Relaxed surfaces of Ni2PdP (I-4)

Miller indices refer to the conventional cell with roughly a = 9.2 Å, c = 4.5 Å. A slab's termination, or an adsorbate's site, needn't be the most stable one. Unless it was free, the lattice is the bulk crystal's, which may come from another functional.

A (110) slab (16 Ni, 8 P and 8 Pd atoms), relaxed in r2SCAN:
32
Lattice="4.5472 0 0 2.2736 6.4421 0 0 0 25.9658" pbc="T T F"
Ni 4.502 2.732 7.337
P 3.494 4.653 7.345
Ni 5.831 5.318 7.362
Ni 1.325 0.324 7.811
P 3.504 0.927 8.068
Pd 2.174 2.912 8.306
Pd 4.525 4.519 9.481
Ni 2.226 5.761 9.59
Pd 4.578 1.896 9.959
Ni 2.294 0.64 10.207
Pd 2.163 3.429 11.01
P 3.466 5.45 11.365
P 3.291 1.643 11.982
Ni 5.775 5.774 11.951
Ni 4.458 3.611 12.321
Ni 0.934 1.087 12.358
Ni 2.185 2.832 13.645
Ni 3.208 5.355 13.608
Ni 3.502 0.668 14.014
P 5.564 4.799 13.983
P 1.192 0.992 14.601
Pd 4.437 3.013 14.956
Ni 4.568 5.802 15.759
Pd 2.304 4.546 16.007
Ni 4.5 0.681 16.376
Pd 2.252 1.923 16.485
Pd 4.448 3.53 17.66
P 5.777 5.515 17.897
Ni 3.599 6.118 18.155
Ni 3.557 1.124 18.604
P 1.22 1.789 18.62
Ni 2.228 3.71 18.628

A (100) slab (24 Ni, 12 P and 12 Pd atoms), relaxed in r2SCAN:
48
Lattice="4.5472 0 0 0 9.1105 0 0 0 27.2607" pbc="T T F"
P 1.197 1.768 7.473
Ni 3.565 1.115 7.557
Pd 4.493 5.519 7.585
Pd 2.301 3.792 7.792
Ni 1.225 8.779 8.049
Ni 2.283 6.439 8.409
P 3.505 8.245 8.363
Ni 0.005 3.051 8.914
Ni 2.188 1.626 9.478
P 1.04 4.969 9.489
Ni 4.545 6.938 9.837
Pd 4.499 0.663 10.157
Ni 3.225 4.833 10.167
Pd 2.256 8.019 10.522
P 3.496 2.686 10.909
Ni 1.225 3.375 11.079
Ni 1.284 5.773 11.696
P 3.473 6.414 11.828
Pd 2.158 1.079 12.111
Pd 0.052 8.357 12.417
Ni 3.254 4.243 12.572
Ni 4.468 2.076 12.863
P 1.041 4.081 13.227
Ni 2.297 7.599 13.432
Ni 0.024 6.067 13.829
P 3.315 0.474 14.034
Ni 2.195 2.48 14.398
Ni 0.981 0.313 14.689
Pd 2.326 5.309 14.844
Pd 4.432 3.476 15.15
P 1.199 7.252 15.433
Ni 3.558 7.893 15.565
Ni 3.498 1.18 16.181
P 1.222 1.869 16.351
Pd 4.529 5.646 16.739
Pd 2.226 3.892 17.104
Ni 0.952 8.833 17.094
Ni 2.271 6.728 17.423
Ni 4.461 2.929 17.783
P 3.314 8.697 17.772
Ni 2.279 1.504 18.346
P 1.231 5.42 18.898
Ni 0.01 7.226 18.851
Ni 3.499 4.887 19.211
Pd 0.027 0.764 19.468
Ni 1.291 3.441 19.703
Pd 2.219 8.147 19.675
P 3.47 2.787 19.788

A (101) slab (24 Ni, 12 P and 12 Pd atoms), relaxed in r2SCAN with the first 16 atoms held:
48
Lattice="6.8315 0 0 0.7567 6.7895 0 0 0 25.9416" pbc="T T F"
Pd 5.051 3.024 11.209
Ni 6.692 5.528 11.286
P 4.851 0.711 11.79
Ni 4.178 5.742 11.883
P 1.926 5.352 12.247
Ni 0.234 0.669 12.349
Ni 0.662 3.387 12.271
Pd 2.77 1.483 12.516
P 5.587 4.313 13.08
Pd 3.267 3.918 13.511
Ni 5.431 2.065 13.605
Ni 5.384 6.414 13.955
Ni 2.635 6.466 14.091
Ni 0.596 5.049 14.261
Pd 1.062 2.445 14.614
P 6.617 0.494 14.733
Pd 6.778 4.279 7.159
Ni 0.536 0.144 7.657
P 6.39 2.066 7.784
Ni 4.896 0.322 7.907
P 2.688 0 8.106
Ni 2.298 4.818 8.303
Pd 4.3 2.812 8.394
Ni 1.777 2.068 8.481
P 7.08 5.621 9.006
Pd 4.737 5.242 9.388
Ni 6.928 3.452 9.581
Ni 6.169 0.976 9.925
Ni 3.446 1.02 10.027
Ni 2.145 6.42 10.265
Pd 2.593 3.77 10.547
P 1.303 1.841 10.687
Pd 3.546 1.756 15.313
Ni 5.179 4.146 15.36
P 4.091 6.19 15.812
Ni 2.609 4.392 15.945
Ni 5.986 1.955 16.32
P 0.443 3.954 16.304
Ni 6.293 6.122 16.329
Pd 1.373 0.258 16.652
P 4.068 2.952 17.314
Ni 3.992 0.738 17.648
Ni 4.071 5.131 17.733
Pd 1.773 2.685 17.809
Ni 1.102 5.206 17.986
Ni 6.021 3.658 18.103
Pd 6.427 0.992 18.631
P 5.934 5.854 18.652

A (001) slab (40 Ni, 20 P and 20 Pd atoms), relaxed in r2SCAN:
80
Lattice="9.1105 0 0 0 9.1105 0 0 0 25.934" pbc="T T F"
Ni 1.177 0.262 7.545
P 8.676 1.821 7.53
P 0.435 7.289 7.53
Ni 7.934 8.849 7.545
Pd 3.798 1.146 8.287
Pd 5.313 7.965 8.287
Ni 6.637 1.553 8.528
Ni 1.447 2.486 8.497
Pd 7.996 3.804 8.456
Pd 1.115 5.307 8.456
Ni 7.663 6.625 8.497
Ni 2.473 7.557 8.528
P 1.939 0.5 9.542
P 5.046 2.781 9.464
P 4.064 6.33 9.464
P 7.172 8.611 9.542
Ni 3.341 4.242 9.58
Ni 5.769 4.868 9.58
Ni 8.755 1.162 9.789
Ni 0.356 7.949 9.789
Ni 3.081 2.069 10.638
Pd 0.779 3.494 10.641
Pd 8.332 5.616 10.641
Ni 6.03 7.041 10.638
Ni 7.062 3.027 10.715
Ni 2.049 6.084 10.715
Pd 5.603 0.821 10.758
Pd 3.507 8.289 10.758
Ni 1.218 0.329 11.734
Ni 7.892 8.782 11.734
P 2.727 4.042 11.766
P 6.383 5.068 11.766
P 8.619 1.861 11.922
P 0.491 7.249 11.922
Ni 4.909 3.361 11.958
Ni 4.202 5.749 11.958
Pd 3.818 1.118 12.911
Ni 1.518 2.485 12.932
Ni 7.593 6.625 12.932
Pd 5.293 7.993 12.911
Ni 6.625 1.518 13.002
Pd 7.993 3.818 13.023
Pd 1.118 5.293 13.023
Ni 2.485 7.593 13.002
P 1.861 0.491 14.012
Ni 3.361 4.202 13.976
Ni 5.749 4.909 13.976
P 7.249 8.619 14.012
Ni 8.782 1.218 14.2
P 5.068 2.727 14.168
P 4.042 6.383 14.168
Ni 0.329 7.892 14.2
Ni 3.027 2.049 15.219
Pd 0.821 3.507 15.176
Pd 8.289 5.603 15.176
Ni 6.084 7.062 15.219
Pd 5.616 0.779 15.293
Ni 7.041 3.081 15.296
Ni 2.069 6.03 15.296
Pd 3.494 8.332 15.293
Ni 1.162 0.356 16.145
Ni 7.949 8.755 16.145
P 8.611 1.939 16.392
Ni 4.868 3.341 16.354
Ni 4.242 5.769 16.354
P 0.5 7.172 16.392
P 2.781 4.064 16.47
P 6.33 5.046 16.47
Ni 6.625 1.447 17.438
Ni 1.553 2.473 17.406
Ni 7.557 6.637 17.406
Ni 2.486 7.663 17.438
Pd 3.804 1.115 17.478
Pd 5.307 7.996 17.478
Pd 7.965 3.798 17.647
Pd 1.146 5.313 17.647
P 1.821 0.435 18.405
Ni 8.849 1.177 18.389
Ni 0.262 7.934 18.389
P 7.289 8.676 18.405

A (112) slab (40 Ni, 20 P and 20 Pd atoms), relaxed in r2SCAN with the first 32 atoms held:
80
Lattice="6.8315 0 0 0 12.8842 0 0 0 25.9743" pbc="T T F"
Ni 0.662 3.638 11.039
P 4.851 0.947 11.428
Pd 1.819 9.926 11.416
P 5.587 4.772 11.515
Ni 5.936 11.801 11.573
Ni 5.384 7.041 11.681
Ni 2.635 7.134 11.794
Pd 2.77 1.909 11.873
Ni 0.234 1.084 11.971
Pd 3.267 4.533 12.048
P 0.542 8.113 12.145
Ni 3.421 12.192 12.072
Pd 4.294 9.4 12.29
Ni 0.596 5.843 12.402
P 1.17 11.937 12.54
Ni 5.431 2.804 12.722
Ni 6.737 10.08 13.183
Pd 1.062 3.484 13.56
P 4.094 7.389 13.572
Ni 5.179 5.359 13.717
P 4.831 11.214 13.659
Ni 4.627 0.599 13.825
Ni 1.878 0.692 13.938
Pd 2.014 8.351 14.017
Ni 6.309 7.526 14.115
Ni 2.665 5.75 14.216
Pd 2.51 10.976 14.192
P 6.617 1.67 14.289
Pd 3.537 2.958 14.434
Ni 6.671 12.285 14.546
P 0.413 5.495 14.684
Ni 4.675 9.246 14.866
P 6.42 1.08 7.338
Pd 4.355 2.023 7.65
Ni 0.518 12.055 7.737
Ni 4.873 12.338 7.909
Ni 1.807 1.21 7.969
Pd 6.111 9.238 8.066
P 2.676 12.002 8.193
Ni 0.033 2.8 8.607
Ni 1.547 10.205 8.965
Pd 2.462 3.619 9.076
P 5.63 7.348 9.315
P 6.306 11.158 9.368
Ni 6.134 0.586 9.638
Ni 3.485 0.699 9.68
Ni 6.64 5.428 9.676
Pd 3.545 8.273 9.697
Ni 4.168 5.731 9.923
Pd 3.984 10.906 9.854
P 1.325 1.749 10.041
Ni 0.967 7.609 9.956
Pd 4.908 3.066 10.121
P 1.955 5.607 10.242
Ni 1.399 12.373 10.317
Ni 6.16 9.291 10.616
Ni 5.96 3.578 15.312
P 3.326 0.975 15.663
Pd 0.344 9.811 15.716
Ni 3.927 7.067 15.817
Ni 4.403 11.826 15.829
P 4.033 4.82 15.916
Ni 1.049 7.228 16.054
Ni 5.532 1.098 16.169
Pd 1.358 2.068 16.183
Ni 1.858 12.199 16.31
Pd 1.737 4.749 16.494
Ni 5.948 5.763 16.462
P 5.818 8.011 16.526
Pd 2.807 9.339 16.626
P 6.513 11.824 16.765
Ni 3.954 2.852 16.977
Ni 5.196 10.001 17.323
Ni 3.178 0.654 17.821
Pd 6.402 3.369 17.812
P 3.293 11.228 17.874
Ni 0.342 0.657 17.982
P 5.142 1.559 18.43
Pd 1.024 10.928 18.407
Ni 5.153 12.238 18.384

A (130) slab (32 Ni, 16 P and 16 Pd atoms), relaxed in r2SCAN:
64
Lattice="4.5472 0 0 2.2736 14.405 0 0 0 26.1019" pbc="T T F"
Pd 4.578 6.806 7.147
P 1.1 4.789 7.416
Ni 3.259 4.179 7.698
Ni 2.166 10.406 8.23
P 5.849 8.444 8.254
Ni 2.318 6.461 8.387
Pd 4.511 11.661 8.43
Ni 1.041 2.962 8.586
P 3.264 2.504 9.016
Ni 3.681 8.553 8.953
Pd 4.568 14.352 9.006
Ni 4.653 5.277 9.351
Ni 4.541 0.901 9.669
Pd 2.204 12.683 9.734
P 3.287 10.584 10.066
Ni 5.414 9.924 10.248
Pd 2.336 4.567 10.302
Ni 5.61 7.453 10.299
P 3.35 6.746 10.357
Ni 2.297 1.793 10.893
Ni 4.519 12.229 11.127
P 3.544 14.224 11.11
Pd 4.583 3.029 11.183
Ni 3.484 8.743 11.436
Ni 5.878 14.275 11.814
Pd 4.676 5.578 12.002
Ni 2.256 10.939 12.01
P 5.765 8.779 12.113
Ni 2.36 6.751 12.392
P 3.364 1.898 12.919
Pd 2.231 3.922 12.899
Ni 1.015 1.245 12.996
Ni 3.289 13.16 13.106
Pd 4.504 10.483 13.203
P 5.638 12.507 13.183
Ni 4.633 7.654 13.71
P 3.491 5.626 13.989
Ni 4.529 3.466 14.092
Pd 2.402 8.827 14.1
Ni 3.604 0.13 14.288
Ni 1.21 5.662 14.666
Pd 2.309 11.376 14.919
P 1.27 0.181 14.992
Ni 2.245 2.176 14.975
Ni 4.571 12.612 15.209
P 5.624 7.659 15.745
Ni 3.336 6.952 15.803
Pd 4.61 9.838 15.8
Ni 3.14 4.481 15.854
P 1.013 3.821 16.036
Pd 4.477 1.722 16.368
Ni 2.267 13.503 16.433
Ni 2.379 9.128 16.751
Pd 2.295 0.053 17.095
Ni 1.408 5.852 17.149
P 5.537 11.901 17.086
Ni 3.315 11.443 17.516
Pd 2.238 2.744 17.672
Ni 4.592 7.943 17.715
P 3.576 5.961 17.848
Ni 4.44 3.999 17.872
Ni 5.533 10.226 18.403
P 3.374 9.616 18.686
Pd 2.305 7.599 18.955

A (321) slab (40 Ni, 20 P and 20 Pd atoms), relaxed in r2SCAN with the first 27 atoms held:
80
Lattice="6.8315 0 0 3.0482 12.5067 0 0 0 24.7635" pbc="T T F"
Ni 6.719 7.25 10.437
P 1.244 3.596 10.536
Pd 4.256 6.181 10.588
P 4.019 10.166 10.867
Ni 6.236 2.283 10.997
Ni 3.571 12.455 11.557
P 2.737 0.484 11.72
P 4.905 4.182 11.733
Pd 7.099 9.379 11.896
Ni 4.656 8.263 12.018
Ni 6.971 5.082 12.114
Ni 2.653 4.452 12.192
Pd 2.052 6.937 12.266
Pd 7.866 12.114 12.315
Ni 4.196 2.139 12.418
Ni 1.448 2.284 12.396
Ni 5.205 10.925 12.645
P 6.563 7.271 12.745
Pd 2.743 9.856 12.797
P 6.289 1.335 13.075
Ni 4.722 5.959 13.206
Ni 5.841 3.624 13.766
P 1.224 4.16 13.929
P 3.392 7.858 13.941
Pd 2.538 0.547 14.104
Ni 3.143 11.938 14.227
Ni 5.457 8.757 14.323
P 1.857 5.741 7.404
P 4.055 9.365 7.417
Ni 6.623 5.138 7.538
Pd 3.298 1.971 7.632
Pd 8.186 12.183 7.712
Ni 0.908 0.919 7.797
Pd 3.993 4.8 7.778
Ni 6.177 10.267 7.787
Ni 8.793 9.695 7.858
Ni 3.375 7.355 7.959
Ni 7.421 7.526 8.089
Pd 5.853 2.594 8.232
Ni 1.442 3.562 8.322
P 5.863 12.372 8.252
P 5.418 6.561 8.573
Ni 3.952 11.109 8.757
Ni 5.092 8.732 9.326
P 6.41 0.553 9.477
P 7.286 9.323 9.473
Pd 1.767 5.718 9.755
Ni 6.156 4.553 9.852
Ni 4.199 0.775 9.955
Ni 1.7 1.473 9.996
Pd 3.636 3.303 10.012
Pd 2.549 8.462 10.138
Ni 8.754 11.017 10.145
Ni 5.956 11.173 10.228
Ni 6.85 5.911 14.527
Ni 7.956 8.099 14.453
Pd 7.401 10.607 14.459
Pd 3.277 3.261 14.594
Ni 2.675 5.828 14.675
Ni 0.65 2.115 14.822
Pd 4.981 1.048 14.938
P 5.072 10.963 15.036
P 4.784 5.006 15.269
Ni 3.186 9.693 15.385
Ni 4.247 7.327 15.995
P 6.522 7.861 16.226
Ni 5.483 3.14 16.332
P 8.684 11.55 16.254
Pd 1.093 4.172 16.378
Ni 3.93 12.393 16.475
Ni 6.48 11.759 16.584
Pd 2.829 1.76 16.832
Ni 6.037 5.83 16.841
Ni 7.972 9.497 16.81
Ni 5.242 9.554 16.76
Pd 1.722 6.902 16.875
P 7.315 1.999 17.075
Pd 3.602 4.831 17.159
Ni 5.472 0.886 17.376
P 3.159 8.686 17.353
